Relaxed structures from a DFT study of the aqueous cleavage of the Ga-As bond of Ga(OH)2(H2O)-AsH2 (a cluster model of GaAs) by acid hydrolysis with H3O⁺; 1 further explicit water, hydrolysis

They can include metastable forms and fragments. Learned potentials proposed many of the starting structures.

The reactants' complex (1 As, 1 Ga, 11 H and 5 O atoms, charge +1, singlet), relaxed in B3LYP-D4 in a continuum of water:
18
pbc="F F F"
O 0.644 -0.796 -1.25
Ga 0.152 1.044 -0.709
O -1.593 0.573 0.193
O 1.176 1.108 0.833
As -0.139 2.659 -2.472
O 0.252 -2.518 0.624
O -0.418 -0.482 2.326
H 0.232 -1.108 -2.073
H -2.217 0.028 -0.316
H 1.443 2.01 1.065
H -0.597 -0.361 3.271
H 1.289 2.429 -2.959
H -0.704 1.583 -3.397
H 0.024 -1.927 1.381
H 0.506 -1.52 -0.536
H 1.062 -2.982 0.89
H 0.297 0.156 2.073
H -1.409 0.104 1.056

The products' complex (1 As, 1 Ga, 11 H and 5 O atoms, charge +1, singlet), relaxed in B3LYP-D4 in a continuum of water:
18
pbc="F F F"
O 1.378 -1.845 -0.063
Ga 0.752 -0.458 -1.311
O 0.518 -1.361 -2.862
O -0.946 -0.135 -0.395
As -0.79 2.906 0.919
O 1.772 1.035 -1.215
O -0.833 -2.153 1.372
H 0.659 -2.15 0.564
H 0.545 -0.774 -3.633
H -1.118 -0.799 0.329
H -0.817 -1.983 2.328
H -1.18 3.264 2.343
H -1.418 4.14 0.295
H 1.776 -2.636 -0.469
H 0.603 3.506 1.013
H 1.488 1.608 -0.485
H -0.993 0.77 0.017
H -1.395 -2.936 1.252

An intermediate (1 As, 1 Ga, 11 H and 5 O atoms, charge +1, singlet), relaxed in B3LYP-D4 in a continuum of water:
18
pbc="F F F"
O 0.789 1.53 -0.637
Ga -0.841 0.508 -0.995
O -1.884 1.491 -2.127
O -0.087 -0.997 -1.739
As -1.79 0.073 1.242
O 2.301 0.294 0.989
O 1.511 -2.126 0.132
H 0.647 2.455 -0.371
H -2.482 2.084 -1.648
H -0.756 -1.613 -2.074
H 0.928 -1.793 -0.602
H -0.779 -0.391 2.241
H -2.436 1.252 1.897
H 2.069 -0.647 0.753
H 1.418 1.09 0.059
H 2.025 0.407 1.912
H 2.213 -2.631 -0.305
H -2.847 -0.986 1.273
